Relaxed structures: R-3c Cr2O3(10-11) on Fm-3m BaTe(100)

2 cells of Cr2O3(10-11) on 2 of BaTe(100), with [1-210] along [011]; the film is strained by +4.3% and +0.4% in the plane and −0.2% along its normal. The learned potential PET-MAD placed the film on the substrate, for up to three pairs of terminations. DFT then relaxed up to 6 Å on each side of the interface, with the rest of the substrate held and the rest of the film rigid, and the same atoms of each slab alone.

The interface (12 Ba, 36 Cr, 54 O and 12 Te atoms), relaxed in r2SCAN+rVV10:
114
Lattice="4.9642 0 0 0 9.9285 0 0 0 51.2" pbc="T T F"
Te 0.005 0.005 6.779
Te 0.005 4.969 6.779
Ba 2.488 2.485 6.859
Ba 2.488 7.449 6.859
Ba 0.006 0.006 10.26
Te 2.486 2.489 10.28
Ba 0.006 4.97 10.26
Te 2.486 7.453 10.28
Te 0 0 13.782
Ba 2.482 2.482 13.782
Te 0 4.964 13.782
Ba 2.482 7.446 13.782
Ba 0 0 17.292
Te 2.482 2.482 17.292
Ba 0 4.964 17.292
Te 2.482 7.446 17.292
Ba 2.448 2.384 20.716
Te 4.919 4.876 20.831
Te 4.915 9.862 20.81
Ba 2.418 7.405 20.868
Te 2.53 2.238 24.137
Ba 0.051 4.627 24.309
Te 2.058 7.325 24.363
Ba 4.849 9.848 24.504
O 1.25 3.563 26.568
O 4.133 8.503 26.551
Cr 2.817 2.587 26.876
Cr 0.704 7.489 26.931
O 4.433 1.171 27.139
O 1.977 6.057 27.318
Cr 3.22 9.708 27.62
Cr 0.616 4.77 27.788
O 3.775 3.905 27.956
O 1.433 8.876 27.993
O 2.247 1.569 28.421
O 4.738 6.549 28.454
Cr 0.534 0.685 28.751
Cr 3.033 5.631 28.83
O 1.57 4.316 29.321
O 4.049 9.294 29.251
Cr 3.056 2.983 29.598
Cr 0.582 7.972 29.601
O 4.758 2.054 29.963
O 2.272 7.028 29.993
O 1.336 9.662 30.449
O 3.828 4.666 30.482
Cr 3.046 8.747 30.842
Cr 0.564 3.766 30.869
O 2.061 2.464 31.224
O 4.542 7.448 31.22
Cr 0.532 1.081 31.617
Cr 3.014 6.049 31.624
O 3.794 0.156 32.052
O 1.312 5.12 32.052
O 4.747 2.826 32.423
O 2.264 7.79 32.423
Cr 3.025 2.135 32.844
Cr 0.543 7.099 32.844
O 1.516 0.586 33.255
O 3.998 5.55 33.255
Cr 0.544 3.999 33.666
Cr 3.026 8.963 33.666
O 2.265 3.305 34.09
O 4.747 8.27 34.09
O 3.794 1.013 34.459
O 1.312 5.977 34.459
Cr 0.551 0.323 34.882
Cr 3.033 5.287 34.882
O 4.542 3.737 35.292
O 2.06 8.701 35.292
Cr 3.033 2.186 35.703
Cr 0.551 7.15 35.703
O 1.312 1.494 36.127
O 3.794 6.458 36.127
O 2.264 4.164 36.498
O 4.747 9.128 36.498
Cr 0.543 3.473 36.919
Cr 3.025 8.437 36.919
O 3.998 1.924 37.33
O 1.516 6.888 37.33
Cr 0.544 0.373 37.741
Cr 3.026 5.337 37.741
O 4.747 4.643 38.165
O 2.265 9.607 38.165
O 1.312 2.351 38.534
O 3.794 7.315 38.534
Cr 3.033 1.66 38.957
Cr 0.551 6.625 38.957
O 4.509 0.144 39.305
O 2.027 5.109 39.305
Cr 0.599 3.687 39.788
Cr 3.082 8.652 39.788
O 3.838 2.958 40.184
O 1.356 7.922 40.184
O 2.301 0.623 40.614
O 4.783 5.587 40.614
Cr 3.061 4.781 40.84
Cr 0.579 9.745 40.84
O 1.677 3.396 41.395
O 4.16 8.36 41.395
Cr 3.081 1.95 41.925
Cr 0.599 6.914 41.925
O 4.719 1.025 42.041
O 2.237 5.989 42.041
O 4.044 3.694 42.84
O 1.562 8.658 42.84
Cr 0.908 3.398 43.168
Cr 3.39 8.362 43.168
O 1.836 1.728 43.47
O 4.318 6.692 43.47
Cr 0.656 0.283 43.577
Cr 3.138 5.247 43.577
O 1.676 4.546 44.346
O 4.159 9.51 44.346

The strained slab of R-3c Cr2O3(10-11) alone (36 Cr and 54 O atoms), relaxed in r2SCAN+rVV10:
90
Lattice="4.9642 0 0 0 9.9285 0 0 0 32" pbc="T T F"
O 1.392 3.521 7.231
O 3.874 8.485 7.231
Cr 2.836 2.619 7.759
Cr 0.354 7.583 7.759
O 4.327 1.215 7.954
O 1.844 6.18 7.955
Cr 0.612 4.781 8.332
Cr 3.094 9.745 8.332
O 3.767 3.962 8.693
O 1.285 8.927 8.693
O 2.154 1.58 9.189
O 4.636 6.544 9.189
Cr 0.423 0.723 9.494
Cr 2.905 5.687 9.494
O 1.451 4.363 9.968
O 3.933 9.327 9.968
Cr 2.964 3.053 10.331
Cr 0.482 8.017 10.331
O 4.651 2.112 10.691
O 2.169 7.076 10.691
O 3.703 4.73 11.187
O 1.221 9.694 11.187
Cr 0.458 3.836 11.559
Cr 2.94 8.8 11.559
O 1.953 2.535 11.935
O 4.435 7.5 11.935
Cr 0.424 1.143 12.333
Cr 2.906 6.107 12.333
O 3.69 0.218 12.76
O 1.208 5.182 12.76
O 4.643 2.888 13.132
O 2.16 7.852 13.132
Cr 2.921 2.197 13.553
Cr 0.439 7.161 13.553
O 1.412 0.648 13.964
O 3.894 5.612 13.964
Cr 0.44 4.061 14.375
Cr 2.922 9.025 14.375
O 2.16 3.367 14.798
O 4.643 8.331 14.798
O 3.69 1.075 15.168
O 1.208 6.039 15.168
Cr 0.447 0.384 15.591
Cr 2.929 5.348 15.591
O 4.438 3.799 16.001
O 1.956 8.763 16.001
Cr 2.929 2.248 16.412
Cr 0.447 7.212 16.412
O 1.208 1.556 16.835
O 3.69 6.52 16.835
O 2.16 4.226 17.207
O 4.643 9.19 17.207
Cr 0.439 3.534 17.628
Cr 2.921 8.499 17.628
O 3.894 1.986 18.039
O 1.412 6.95 18.039
Cr 0.44 0.434 18.45
Cr 2.922 5.399 18.45
O 4.643 4.705 18.873
O 2.16 9.669 18.873
O 1.208 2.413 19.243
O 3.69 7.377 19.243
Cr 2.929 1.722 19.666
Cr 0.447 6.686 19.666
O 4.405 0.206 20.014
O 1.923 5.17 20.014
Cr 0.495 3.749 20.497
Cr 2.977 8.713 20.497
O 3.734 3.02 20.893
O 1.252 7.984 20.893
O 2.197 0.685 21.323
O 4.679 5.649 21.323
Cr 2.957 4.843 21.549
Cr 0.475 9.807 21.549
O 1.573 3.458 22.104
O 4.056 8.422 22.104
Cr 2.977 2.011 22.634
Cr 0.495 6.976 22.634
O 4.615 1.086 22.75
O 2.133 6.051 22.75
O 3.94 3.756 23.549
O 1.458 8.72 23.549
Cr 0.804 3.46 23.877
Cr 3.286 8.424 23.877
O 1.732 1.789 24.179
O 4.214 6.754 24.179
Cr 0.552 0.344 24.286
Cr 3.034 5.309 24.286
O 1.572 4.608 25.055
O 4.054 9.572 25.055
